Relaxed structures from a DFT study of an adatom of Hf on free-standing monolayer 1T-PtSe2

They can include metastable forms and reference structures, such as a clean host or a free molecule. Learned potentials proposed many of the starting structures, and made any amorphous part.

A slab (HfPt25Se50, charge +2), relaxed in r2SCAN+rVV10:
76
Lattice="18.4222 0 0 -9.2111 15.9541 0 0 0 19" pbc="T T F"
Se 3.67 4.25 7.731
Se 7.393 4.278 7.719
Se 0.233 4.411 7.654
Se 1.856 7.516 7.748
Se 5.577 7.502 7.729
Se 5.489 1.033 7.789
Se 9.272 7.46 7.819
Se -0.023 10.636 7.844
Se 3.695 10.677 7.811
Se 9.21 1.029 7.851
Se 11.173 4.199 7.939
Se -1.872 7.421 7.875
Se 12.933 7.397 7.915
Se -3.701 10.619 7.871
Se 7.392 10.738 7.888
Se 11.064 10.658 7.883
Se -5.552 13.808 7.889
Se -1.874 13.799 7.852
Se 1.808 13.827 7.907
Se 1.759 1.007 7.966
Se 5.523 13.922 8.036
Se 9.195 13.913 8.047
Se 12.883 1.007 8.136
Se 16.532 1.04 8.25
Se 14.775 4.1 8.196
Pt 5.532 3.21 9.048
Pt 3.721 6.415 9.026
Pt 1.913 3.245 9.124
Pt 9.177 3.189 9.126
Pt 0.058 6.437 9.128
Pt 7.386 6.396 9.079
Pt 1.852 9.589 9.133
Pt 5.542 9.589 9.125
Pt -1.883 15.945 9.148
Pt 11.065 6.364 9.211
Pt -1.851 9.56 9.184
Pt 9.216 9.576 9.174
Pt 12.895 9.552 9.206
Pt -3.7 12.745 9.199
Pt -0.043 12.741 9.196
Pt 3.64 12.74 9.231
Pt -5.521 15.949 9.197
Pt -1.61 3.342 9.25
Pt 14.748 6.357 9.281
Pt -7.362 12.751 9.258
Pt 7.358 12.772 9.307
Pt 1.742 15.918 9.297
Pt 12.829 3.138 9.469
Pt -9.149 15.934 9.493
Pt 5.343 15.87 9.59
Se 7.321 2.155 10.418
Se 5.539 5.334 10.365
Se 1.929 5.378 10.396
Se 3.713 8.494 10.401
Se 3.761 2.17 10.461
Se 9.165 5.31 10.459
Se -1.709 5.4 10.548
Se -3.68 8.505 10.532
Se 0.029 8.533 10.489
Se 7.362 8.488 10.455
Se 11.027 8.492 10.509
Se -5.524 11.668 10.539
Se -1.865 11.676 10.519
Se 1.803 11.669 10.52
Se 5.493 11.653 10.548
Se -3.69 14.893 10.501
Se -0.117 14.857 10.541
Se 10.837 2.116 10.613
Se 12.866 5.345 10.648
Se 9.209 11.659 10.574
Se -7.262 14.847 10.637
Se 3.475 14.739 10.698
Hf 16.385 1.46 10.883
Se 0.41 2.155 10.921
Se 7.377 14.788 10.974
Se 13.926 1.781 11.346

A slab (HfPt25Se50, charge +2, net moment 2 μB), relaxed in r2SCAN+rVV10:
76
Lattice="18.4222 0 0 -9.2111 15.9541 0 0 0 19" pbc="T T F"
Se 7.352 4.301 7.739
Se 5.502 1.059 7.795
Se 9.191 1.052 7.81
Se 3.643 4.25 7.809
Se 1.832 7.469 7.822
Se 5.543 7.516 7.802
Se 9.241 7.475 7.832
Se 12.747 1.145 7.941
Se 0.105 4.304 7.856
Se 11.139 4.253 7.895
Se -1.863 7.419 7.92
Se 12.931 7.422 7.924
Se -3.684 10.621 7.898
Se -0.012 10.625 7.875
Se 3.698 10.666 7.883
Se 11.066 10.672 7.925
Se -5.538 13.807 7.918
Se -1.855 13.805 7.855
Se 1.839 13.815 7.913
Se 1.763 1.027 7.993
Se 7.372 10.786 7.98
Se 14.798 4.152 8.173
Se 5.558 13.915 8.161
Se 9.223 13.9 8.151
Se 16.507 1.021 8.378
Pt 7.345 0.004 9.141
Pt 5.528 3.215 9.091
Pt 9.173 3.212 9.097
Pt 3.705 6.408 9.109
Pt 7.371 6.408 9.118
Pt 1.895 3.225 9.212
Pt 0.029 6.397 9.204
Pt 11.053 6.386 9.207
Pt -5.518 9.562 9.233
Pt -1.842 9.562 9.221
Pt 1.843 9.57 9.184
Pt 5.537 9.601 9.21
Pt 9.219 9.583 9.212
Pt -3.675 12.75 9.217
Pt -0.023 12.748 9.204
Pt -5.494 15.952 9.212
Pt 1.755 15.95 9.238
Pt -3.684 6.382 9.309
Pt -7.326 12.745 9.323
Pt 3.642 12.735 9.291
Pt 12.817 3.181 9.392
Pt -1.74 3.299 9.47
Pt 7.399 12.786 9.467
Pt -9.079 15.92 9.574
Pt 5.235 15.907 9.554
Se 7.343 2.163 10.416
Se 5.54 5.336 10.427
Se 10.86 2.146 10.548
Se 3.757 2.154 10.504
Se 9.169 5.316 10.458
Se 1.917 5.365 10.499
Se 0.02 8.51 10.53
Se 3.704 8.493 10.476
Se 7.376 8.492 10.508
Se 11.036 8.497 10.532
Se -1.843 11.688 10.538
Se 1.792 11.658 10.549
Se -3.656 14.9 10.512
Se -0.084 14.881 10.525
Se 12.85 5.358 10.641
Se -3.683 8.524 10.57
Se -5.478 11.667 10.581
Se 5.489 11.665 10.646
Se -1.786 5.42 10.651
Se 9.27 11.615 10.655
Se 3.44 14.775 10.699
Se -7.172 14.857 10.687
Se 0.22 2.271 10.934
Hf 16.358 1.064 10.993
Se 13.965 1.849 11.253
Se 7.923 14.585 11.261

A slab (HfPt25Se50, charge +2, net moment 2 μB), relaxed in r2SCAN+rVV10:
76
Lattice="18.4222 0 0 -9.2111 15.9541 0 0 0 19" pbc="T T F"
Se 2.047 1.184 7.42
Se 12.695 1.184 7.419
Se 5.554 1.066 7.504
Se 9.189 1.066 7.503
Se 3.665 4.276 7.542
Se 7.371 4.297 7.49
Se 11.077 4.276 7.542
Se 16.582 1.024 7.644
Se -0.042 4.223 7.623
Se 14.785 4.223 7.623
Se -1.84 7.437 7.608
Se 1.823 7.448 7.589
Se 12.919 7.448 7.589
Se 5.528 7.486 7.559
Se 9.214 7.486 7.559
Se -3.679 10.626 7.607
Se -0.001 10.625 7.607
Se 3.684 10.654 7.643
Se 11.059 10.654 7.643
Se -5.545 13.8 7.599
Se -1.84 13.812 7.573
Se 1.866 13.8 7.599
Se 7.371 10.79 7.735
Se 5.595 13.797 7.818
Se 9.148 13.797 7.818
Pt 5.543 3.211 8.818
Pt 9.199 3.211 8.818
Pt 0.18 0.001 8.865
Pt 3.718 0.018 8.86
Pt 7.371 0.002 8.867
Pt 11.024 0.018 8.859
Pt 14.561 0.001 8.866
Pt 1.896 3.206 8.872
Pt 12.846 3.206 8.871
Pt -3.679 6.37 8.929
Pt -0.001 6.37 8.929
Pt 3.69 6.389 8.882
Pt 7.371 6.402 8.867
Pt 11.052 6.389 8.882
Pt -5.515 9.562 8.938
Pt -1.84 9.563 8.934
Pt 1.835 9.562 8.938
Pt -3.678 12.758 8.917
Pt -0.002 12.758 8.917
Pt 16.582 3.177 9.007
Pt 5.523 9.585 8.957
Pt 9.219 9.585 8.957
Pt -7.348 12.741 9.008
Pt 3.668 12.74 9.008
Pt 7.371 12.762 9.295
Se 7.371 2.158 10.148
Se 3.741 2.148 10.182
Se 11.001 2.148 10.181
Se 1.865 5.31 10.234
Se 5.543 5.315 10.18
Se 9.199 5.315 10.18
Se 12.877 5.31 10.234
Se 3.689 8.48 10.241
Se 11.054 8.48 10.241
Se -1.84 11.703 10.246
Se -3.675 14.907 10.213
Se -0.004 14.907 10.212
Se -1.84 5.317 10.277
Se -3.681 8.487 10.256
Se 0.001 8.487 10.256
Se 7.371 8.488 10.253
Se -5.485 11.681 10.278
Se 1.805 11.681 10.277
Se -7.307 14.921 10.252
Se 3.626 14.921 10.253
Hf 16.582 0.26 10.426
Se 0.06 2.155 10.402
Se 14.682 2.156 10.402
Se 5.444 11.616 10.403
Se 9.299 11.616 10.403
Se 7.372 14.053 11.581

A slab (HfPt25Se50), relaxed in r2SCAN+rVV10:
76
Lattice="18.4222 0 0 -9.2111 15.9541 0 0 0 19" pbc="T T F"
Se 2.095 1.186 7.364
Se 12.644 1.187 7.365
Se 5.566 1.048 7.533
Se 9.173 1.048 7.533
Se -0.006 4.24 7.547
Se 14.745 4.24 7.548
Se 3.676 4.263 7.536
Se 7.37 4.277 7.504
Se 11.063 4.263 7.537
Se -1.842 7.443 7.547
Se 5.534 7.46 7.54
Se 9.205 7.46 7.54
Se 16.581 1.04 7.551
Se 1.841 7.45 7.554
Se 12.898 7.45 7.554
Se -3.687 10.631 7.571
Se 0.004 10.631 7.571
Se 3.692 10.657 7.63
Se 11.047 10.657 7.63
Se -5.554 13.809 7.601
Se -1.842 13.825 7.576
Se 1.871 13.809 7.601
Se 7.37 10.762 7.718
Se 5.626 13.789 7.824
Se 9.113 13.789 7.824
Pt 0.107 0.038 8.823
Pt 14.633 0.038 8.823
Pt 1.89 3.203 8.839
Pt 5.54 3.197 8.831
Pt 9.199 3.197 8.831
Pt 12.849 3.203 8.84
Pt 3.718 0.008 8.868
Pt 11.021 0.008 8.868
Pt -1.842 3.197 8.889
Pt 0.001 6.375 8.87
Pt 3.687 6.38 8.865
Pt 7.37 6.386 8.863
Pt 11.052 6.38 8.865
Pt 14.738 6.375 8.87
Pt -5.52 9.565 8.906
Pt -1.842 9.565 8.886
Pt 1.837 9.565 8.906
Pt 5.518 9.568 8.94
Pt 9.222 9.568 8.94
Pt -3.683 12.756 8.9
Pt 0 12.756 8.9
Pt -1.842 15.951 8.894
Pt 3.682 12.752 8.994
Pt 11.058 12.752 8.994
Pt 7.37 12.709 9.279
Se 3.716 2.14 10.166
Se 7.37 2.148 10.168
Se 11.023 2.14 10.166
Se -1.842 5.321 10.196
Se 1.845 5.322 10.204
Se 5.532 5.314 10.179
Se 9.207 5.314 10.179
Se 12.894 5.323 10.204
Se -3.676 8.489 10.208
Se -0.007 8.489 10.208
Se 3.676 8.478 10.22
Se 7.37 8.478 10.237
Se 11.063 8.478 10.22
Se -1.841 11.688 10.215
Se -3.684 14.876 10.239
Se 0.001 14.876 10.239
Se -7.342 14.953 10.214
Se 3.658 14.954 10.214
Se 0 2.163 10.285
Se 14.739 2.163 10.284
Se -5.489 11.68 10.252
Se 1.806 11.68 10.252
Hf 16.581 0.078 10.416
Se 5.428 11.591 10.392
Se 9.312 11.591 10.392
Se 7.371 13.924 11.636

A slab (HfPt25Se50), relaxed in r2SCAN+rVV10:
76
Lattice="18.4222 0 0 -9.2111 15.9541 0 0 0 19" pbc="T T F"
Se 0.261 4.403 7.744
Se 5.503 1.075 7.824
Se 9.146 1.056 7.844
Se 12.6 1.21 7.845
Se 3.667 4.283 7.836
Se 7.333 4.334 7.778
Se 11.108 4.277 7.918
Se 1.849 7.505 7.88
Se 5.553 7.543 7.873
Se 9.236 7.486 7.894
Se -3.678 10.606 7.933
Se 0.004 10.623 7.924
Se -5.536 13.796 7.948
Se -1.859 13.805 7.892
Se 1.787 1.046 7.977
Se -1.85 7.404 7.958
Se 12.934 7.408 7.973
Se 3.716 10.673 7.952
Se 11.072 10.655 7.984
Se 1.842 13.818 7.958
Se 7.38 10.784 8.055
Se 14.791 4.111 8.206
Se 5.591 13.93 8.222
Se 9.233 13.863 8.168
Se 16.52 1.001 8.286
Pt 5.523 3.224 9.132
Pt 9.151 3.217 9.124
Pt 7.323 0.004 9.18
Pt 1.925 3.238 9.204
Pt 0.044 6.399 9.236
Pt 3.711 6.425 9.16
Pt 7.37 6.421 9.179
Pt 1.854 9.59 9.249
Pt -3.673 12.741 9.25
Pt -0.024 12.751 9.244
Pt -5.498 15.952 9.229
Pt 10.939 0 9.266
Pt 14.755 6.347 9.336
Pt 11.052 6.388 9.255
Pt -5.504 9.547 9.28
Pt -1.834 9.551 9.257
Pt 5.544 9.619 9.291
Pt 9.23 9.584 9.285
Pt 3.654 12.763 9.341
Pt -1.699 3.232 9.424
Pt 12.78 3.189 9.399
Pt -7.317 12.739 9.365
Pt 14.412 0.022 9.497
Pt 7.417 12.796 9.531
Pt -9.071 15.925 9.534
Se 3.76 2.138 10.534
Se 7.335 2.155 10.456
Se 5.538 5.335 10.478
Se 9.17 5.312 10.501
Se 1.918 5.356 10.513
Se 3.701 8.505 10.545
Se 10.832 2.143 10.557
Se -1.748 5.353 10.629
Se -3.663 8.5 10.601
Se 0.018 8.515 10.586
Se 7.385 8.501 10.584
Se 11.058 8.498 10.597
Se -5.463 11.659 10.623
Se -1.843 11.682 10.572
Se 1.794 11.694 10.606
Se -3.674 14.884 10.552
Se -0.107 14.875 10.571
Se 12.86 5.355 10.671
Se 9.295 11.625 10.721
Se 5.49 11.699 10.711
Se 3.445 14.835 10.696
Se -7.183 14.864 10.698
Se 0.221 2.218 10.849
Hf 16.26 1.085 10.88
Se 13.865 1.852 11.249
Se 7.993 14.613 11.256

A slab (HfPt25Se50), relaxed in r2SCAN+rVV10:
76
Lattice="18.4222 0 0 -9.2111 15.9541 0 0 0 19" pbc="T T F"
Se 0.256 4.397 7.743
Se 9.142 1.049 7.845
Se 5.498 1.068 7.825
Se 12.598 1.203 7.848
Se 3.661 4.277 7.836
Se 7.328 4.327 7.778
Se 11.104 4.27 7.92
Se 1.845 7.499 7.88
Se 5.548 7.537 7.874
Se 9.231 7.48 7.895
Se -3.683 10.6 7.935
Se -0.001 10.617 7.926
Se -5.542 13.79 7.95
Se -1.864 13.798 7.893
Se 1.781 1.039 7.978
Se -1.855 7.398 7.959
Se 12.929 7.402 7.975
Se 11.066 10.649 7.986
Se 3.711 10.667 7.954
Se 1.837 13.811 7.96
Se 7.375 10.778 8.058
Se 14.787 4.104 8.208
Se 5.586 13.921 8.224
Se 9.227 13.856 8.17
Se 16.515 0.995 8.288
Pt 5.517 3.218 9.131
Pt 9.146 3.21 9.124
Pt 1.919 3.231 9.204
Pt 0.039 6.393 9.236
Pt 3.706 6.418 9.16
Pt 7.365 6.414 9.18
Pt -0.029 12.745 9.246
Pt -5.503 15.945 9.23
Pt -1.893 15.951 9.181
Pt 14.75 6.34 9.338
Pt 11.047 6.381 9.257
Pt -5.509 9.541 9.282
Pt -1.839 9.544 9.258
Pt 1.849 9.583 9.251
Pt 5.539 9.612 9.293
Pt 9.225 9.577 9.287
Pt -3.678 12.735 9.251
Pt 3.649 12.755 9.344
Pt 1.724 15.947 9.267
Pt -1.702 3.228 9.424
Pt 12.776 3.183 9.402
Pt -7.323 12.732 9.367
Pt 14.406 0.013 9.499
Pt 7.412 12.789 9.534
Pt -9.076 15.918 9.536
Se 3.754 2.132 10.534
Se 7.329 2.148 10.456
Se 1.913 5.35 10.512
Se 5.533 5.329 10.478
Se 9.165 5.305 10.502
Se 3.696 8.497 10.545
Se 10.827 2.136 10.558
Se -1.752 5.347 10.63
Se -3.668 8.493 10.602
Se 0.013 8.509 10.587
Se 7.38 8.494 10.585
Se 11.053 8.491 10.599
Se -5.467 11.652 10.624
Se -1.849 11.676 10.574
Se 1.788 11.687 10.609
Se -3.678 14.878 10.553
Se -0.112 14.869 10.572
Se 12.855 5.349 10.673
Se 9.29 11.618 10.723
Se 5.485 11.691 10.714
Se 3.44 14.828 10.699
Se -7.188 14.858 10.699
Hf 16.253 1.08 10.881
Se 0.216 2.209 10.853
Se 13.86 1.847 11.252
Se 7.986 14.608 11.257

A slab (HfPt25Se50, charge +1, net moment 1 μB), relaxed in r2SCAN+rVV10:
76
Lattice="18.4222 0 0 -9.2111 15.9541 0 0 0 19" pbc="T T F"
Se 7.359 4.313 7.744
Se 0.231 4.392 7.711
Se 5.496 1.058 7.788
Se 9.178 1.05 7.824
Se 3.665 4.268 7.779
Se 1.842 7.5 7.82
Se 5.561 7.528 7.811
Se 11.138 4.246 7.929
Se -1.869 7.403 7.928
Se 9.25 7.477 7.867
Se -3.696 10.605 7.907
Se -0.016 10.618 7.886
Se 3.7 10.664 7.893
Se 11.061 10.657 7.949
Se -5.55 13.795 7.916
Se -1.87 13.795 7.858
Se 1.824 13.81 7.926
Se 1.772 1.029 7.958
Se 12.733 1.127 7.977
Se 12.929 7.401 7.956
Se 7.376 10.776 8
Se 9.211 13.886 8.137
Se 14.792 4.102 8.213
Se 5.548 13.908 8.156
Se 16.5 0.991 8.328
Pt 5.525 3.218 9.08
Pt 9.16 3.205 9.115
Pt 3.711 6.417 9.095
Pt 7.373 6.41 9.135
Pt -1.884 15.951 9.143
Pt 1.922 3.242 9.155
Pt 0.039 6.403 9.192
Pt 11.055 6.376 9.243
Pt -1.848 9.548 9.226
Pt 1.843 9.578 9.196
Pt 5.536 9.603 9.227
Pt 9.218 9.583 9.246
Pt -3.688 12.74 9.219
Pt -0.039 12.74 9.212
Pt -5.505 15.95 9.199
Pt 14.748 6.348 9.323
Pt 12.903 9.548 9.254
Pt -7.338 12.744 9.327
Pt 3.632 12.735 9.298
Pt 1.73 15.939 9.258
Pt 12.799 3.16 9.434
Pt -1.676 3.263 9.394
Pt 7.385 12.793 9.463
Pt -9.092 15.931 9.531
Pt 5.232 15.896 9.567
Se 7.326 2.151 10.422
Se 5.534 5.33 10.422
Se 3.762 2.148 10.489
Se 9.161 5.305 10.483
Se 1.921 5.361 10.456
Se 0.015 8.513 10.544
Se 3.698 8.492 10.482
Se 7.369 8.492 10.534
Se -1.857 11.678 10.543
Se -3.673 14.892 10.509
Se -0.115 14.868 10.536
Se 10.824 2.125 10.578
Se -1.739 5.375 10.612
Se -3.677 8.5 10.577
Se 11.038 8.492 10.564
Se -5.488 11.664 10.588
Se 1.779 11.668 10.568
Se 12.858 5.341 10.668
Se 9.255 11.637 10.669
Se 5.479 11.674 10.655
Se 3.421 14.77 10.708
Se -7.196 14.866 10.669
Hf 16.324 1.218 10.934
Se 0.28 2.23 10.866
Se 7.841 14.668 11.192
Se 13.885 1.793 11.289

A slab (HfPt25Se50, charge +1, net moment 1 μB), relaxed in r2SCAN+rVV10:
76
Lattice="18.4222 0 0 -9.2111 15.9541 0 0 0 19" pbc="T T F"
Se 12.834 1.084 7.717
Se 10.969 4.289 7.75
Se 5.281 13.96 7.673
Se 9.11 1.099 7.77
Se 16.479 1.118 7.801
Se 14.735 4.274 7.774
Se 1.776 13.811 7.787
Se 0.037 4.236 7.91
Se 7.287 4.302 7.898
Se -1.809 7.437 7.871
Se 1.87 7.441 7.915
Se 12.898 7.463 7.867
Se 0.019 10.622 7.884
Se 3.727 10.63 7.922
Se -1.878 13.821 7.879
Se 5.386 1.032 7.992
Se 3.653 4.244 7.968
Se 5.536 7.505 7.978
Se 9.17 7.58 7.987
Se -3.659 10.617 7.958
Se 11.097 10.646 8.147
Se -5.556 13.78 8.135
Se 1.791 0.971 8.174
Se 7.463 10.764 8.231
Se 9.303 13.795 8.327
Pt 12.84 3.212 9.046
Pt 10.987 0.028 9.054
Pt 14.599 0.079 9.076
Pt 9.165 3.211 9.133
Pt 7.345 0.006 9.19
Pt 16.542 3.208 9.16
Pt -3.673 6.361 9.159
Pt 0.016 6.375 9.22
Pt 11.047 6.371 9.165
Pt -1.795 9.543 9.232
Pt 1.862 9.576 9.226
Pt -0.004 12.765 9.181
Pt 3.633 12.798 9.161
Pt 1.831 3.197 9.325
Pt 5.497 3.193 9.273
Pt 3.69 6.395 9.27
Pt 7.359 6.41 9.276
Pt -5.446 9.5 9.324
Pt 5.536 9.609 9.337
Pt -3.611 12.726 9.319
Pt 18.317 0.102 9.447
Pt 7.199 12.887 9.373
Pt 9.274 9.557 9.501
Pt -5.524 15.914 9.464
Pt -7.138 12.609 9.651
Se 11.024 2.143 10.39
Se 14.637 2.197 10.435
Se 12.883 5.278 10.434
Se 3.582 14.954 10.413
Se 7.385 2.129 10.528
Se -1.856 5.309 10.505
Se 9.229 5.296 10.515
Se 0.033 8.492 10.549
Se 1.829 11.72 10.527
Se 0.008 14.922 10.451
Se -0.093 2.232 10.624
Se 1.839 5.343 10.587
Se 5.536 5.318 10.588
Se -3.593 8.418 10.571
Se 11.161 8.354 10.644
Se 3.675 8.523 10.588
Se -1.756 11.659 10.582
Se 5.399 11.787 10.602
Se -3.57 14.871 10.644
Se 3.687 2.153 10.683
Se 7.351 8.49 10.698
Se -5.251 11.533 10.767
Se 7.068 15.147 10.779
Hf 9.131 13.654 10.936
Se -6.882 14.626 11.227
Se 9.863 11.23 11.327

A slab (HfPt25Se50, charge +1, net moment 1 μB), relaxed in r2SCAN+rVV10:
76
Lattice="18.4222 0 0 -9.2111 15.9541 0 0 0 19" pbc="T T F"
Se 7.339 4.262 7.827
Se 9.225 7.422 7.827
Se 5.545 7.476 7.826
Se 5.504 1.075 7.882
Se 9.2 1.059 7.868
Se 3.621 4.209 7.924
Se 11.13 4.228 7.927
Se -1.845 7.443 7.92
Se 12.903 7.426 7.883
Se 1.84 7.465 7.867
Se -3.681 10.638 7.878
Se 0.002 10.646 7.878
Se 11.068 10.636 7.867
Se 3.702 10.659 7.881
Se 7.358 10.722 7.925
Se -5.531 13.838 7.919
Se -1.846 13.831 7.878
Se 1.85 13.834 7.919
Se 12.785 1.137 7.958
Se 0.115 4.321 7.957
Se 9.208 13.702 7.955
Se 1.752 1.069 8.113
Se 14.784 4.181 8.116
Se 5.572 13.911 8.112
Se 16.582 1.07 8.396
Pt 7.356 0.006 9.199
Pt 5.518 3.201 9.204
Pt 9.188 3.2 9.168
Pt 3.701 6.405 9.166
Pt 7.37 6.387 9.16
Pt 11.054 6.376 9.205
Pt -5.521 9.566 9.198
Pt -1.84 9.588 9.214
Pt 1.85 9.588 9.198
Pt 5.536 9.583 9.203
Pt 9.22 9.555 9.167
Pt -3.676 12.761 9.214
Pt -0.01 12.765 9.214
Pt 3.714 -0.001 9.273
Pt 10.999 0.001 9.261
Pt -3.693 6.415 9.274
Pt 0.025 6.435 9.26
Pt -7.339 12.723 9.259
Pt 3.665 12.746 9.272
Pt 1.855 3.237 9.381
Pt 12.854 3.185 9.384
Pt 7.399 12.737 9.38
Pt -1.785 3.385 9.522
Pt -9.076 15.818 9.521
Pt 5.338 15.913 9.522
Se 7.362 2.149 10.502
Se 5.536 5.346 10.502
Se 9.187 5.319 10.503
Se 3.703 8.511 10.501
Se 7.385 8.495 10.502
Se 11.043 8.5 10.502
Se -3.689 8.551 10.55
Se -1.842 11.705 10.536
Se 1.813 11.682 10.549
Se -3.65 14.881 10.549
Se 3.738 2.129 10.618
Se 10.926 2.139 10.587
Se 1.914 5.43 10.585
Se 12.873 5.371 10.621
Se 0.014 8.565 10.553
Se 9.268 11.591 10.585
Se -5.489 11.668 10.553
Se 5.498 11.661 10.618
Se -0.05 14.881 10.553
Se -1.84 5.517 10.671
Se -7.202 14.798 10.669
Se 3.518 14.8 10.67
Hf 16.581 1.07 10.984
Se 14.148 1.864 11.174
Se 0.066 2.776 11.173
Se 7.892 14.52 11.17

A slab (HfPt25Se50, charge +1, net moment 3 μB), relaxed in r2SCAN+rVV10:
76
Lattice="18.4222 0 0 -9.2111 15.9541 0 0 0 19" pbc="T T F"
Se 7.339 4.262 7.828
Se 9.226 7.422 7.827
Se 5.545 7.476 7.824
Se 5.502 1.076 7.882
Se 9.199 1.059 7.871
Se 3.62 4.211 7.924
Se 11.13 4.228 7.929
Se -1.845 7.443 7.92
Se 12.903 7.425 7.883
Se 1.839 7.467 7.867
Se -3.682 10.638 7.878
Se 0.001 10.647 7.878
Se 11.069 10.636 7.866
Se 3.702 10.661 7.88
Se 7.359 10.722 7.922
Se -5.532 13.839 7.919
Se -1.847 13.832 7.879
Se 1.849 13.835 7.921
Se 12.784 1.137 7.961
Se 0.114 4.322 7.959
Se 9.208 13.704 7.955
Se 1.75 1.071 8.115
Se 14.784 4.178 8.119
Se 5.572 13.913 8.113
Se 16.58 1.068 8.401
Pt 7.355 0.007 9.2
Pt 5.517 3.202 9.204
Pt 9.187 3.201 9.17
Pt 3.701 6.407 9.166
Pt 7.369 6.388 9.159
Pt 11.054 6.376 9.206
Pt -5.521 9.566 9.198
Pt -1.84 9.589 9.214
Pt 1.85 9.59 9.197
Pt 5.536 9.584 9.201
Pt 9.22 9.555 9.165
Pt -3.677 12.762 9.214
Pt -0.011 12.766 9.215
Pt 3.713 0 9.274
Pt 10.998 0.002 9.264
Pt -3.693 6.415 9.276
Pt 0.025 6.437 9.261
Pt -7.339 12.724 9.258
Pt 3.664 12.748 9.273
Pt 1.856 3.239 9.383
Pt 12.854 3.185 9.388
Pt 7.398 12.738 9.378
Pt -1.784 3.384 9.525
Pt -9.077 15.818 9.522
Pt 5.337 15.913 9.527
Se 7.361 2.15 10.503
Se 5.536 5.348 10.501
Se 9.186 5.321 10.503
Se 3.703 8.513 10.499
Se 7.384 8.496 10.5
Se 11.042 8.501 10.501
Se -3.689 8.552 10.55
Se -1.843 11.705 10.536
Se 1.813 11.683 10.549
Se -3.652 14.881 10.55
Se 3.738 2.13 10.619
Se 10.924 2.14 10.59
Se 1.915 5.433 10.586
Se 12.872 5.372 10.623
Se 0.014 8.566 10.553
Se 9.268 11.592 10.583
Se -5.491 11.669 10.552
Se 5.498 11.661 10.616
Se -0.053 14.881 10.555
Se -1.84 5.517 10.672
Se -7.204 14.798 10.669
Se 3.515 14.8 10.672
Hf 16.583 1.071 10.989
Se 14.148 1.861 11.175
Se 0.069 2.776 11.176
Se 7.891 14.519 11.169

A slab (HfPt25Se50, charge +1, net moment 1 μB), relaxed in r2SCAN+rVV10:
76
Lattice="18.4222 0 0 -9.2111 15.9541 0 0 0 19" pbc="T T F"
Se 2.072 1.189 7.378
Se 12.657 1.188 7.37
Se 16.583 1.039 7.547
Se 5.558 1.052 7.524
Se 9.168 1.051 7.521
Se 3.67 4.268 7.543
Se 7.365 4.281 7.503
Se 11.063 4.266 7.54
Se -0.017 4.241 7.562
Se 14.752 4.239 7.561
Se -1.844 7.445 7.571
Se 1.834 7.453 7.571
Se 5.529 7.469 7.554
Se 9.204 7.468 7.554
Se 12.901 7.451 7.571
Se -3.689 10.63 7.595
Se 0.001 10.63 7.593
Se 3.69 10.654 7.642
Se 11.045 10.653 7.645
Se -5.562 13.801 7.609
Se -1.847 13.815 7.583
Se 1.871 13.801 7.603
Se 7.368 10.768 7.732
Se 5.62 13.786 7.811
Se 9.119 13.784 7.813
Pt 0.138 0.028 8.808
Pt 14.599 0.032 8.801
Pt 1.886 3.206 8.85
Pt 5.537 3.199 8.83
Pt 9.195 3.198 8.827
Pt 12.846 3.203 8.845
Pt 3.702 0.011 8.867
Pt 11.027 0.011 8.86
Pt 16.58 3.188 8.906
Pt -0.003 6.374 8.891
Pt 3.686 6.382 8.875
Pt 7.367 6.387 8.87
Pt 11.049 6.379 8.873
Pt 14.738 6.372 8.89
Pt -1.844 9.565 8.911
Pt 1.835 9.564 8.926
Pt 12.9 9.562 8.927
Pt -3.689 12.756 8.917
Pt -0.001 12.757 8.914
Pt -1.847 15.947 8.893
Pt 5.519 9.569 8.955
Pt 9.216 9.567 8.956
Pt 3.684 12.746 9.004
Pt 11.051 12.744 9.01
Pt 7.367 12.725 9.293
Se 3.715 2.142 10.175
Se 7.366 2.149 10.167
Se 11.017 2.14 10.169
Se -1.843 5.31 10.216
Se 1.846 5.313 10.215
Se 5.533 5.309 10.184
Se 9.202 5.307 10.182
Se 12.889 5.31 10.212
Se -3.68 8.484 10.23
Se -0.007 8.486 10.23
Se 3.678 8.474 10.235
Se 11.056 8.471 10.235
Se -1.844 11.695 10.235
Se -7.35 14.939 10.233
Se -3.691 14.891 10.234
Se -0.001 14.891 10.231
Se 3.66 14.944 10.222
Se -0.001 2.151 10.309
Se 14.738 2.154 10.309
Se 7.367 8.474 10.252
Se -5.496 11.679 10.272
Se 1.809 11.683 10.268
Hf 16.573 0.093 10.383
Se 5.432 11.593 10.405
Se 9.301 11.59 10.409
Se 7.362 13.955 11.63
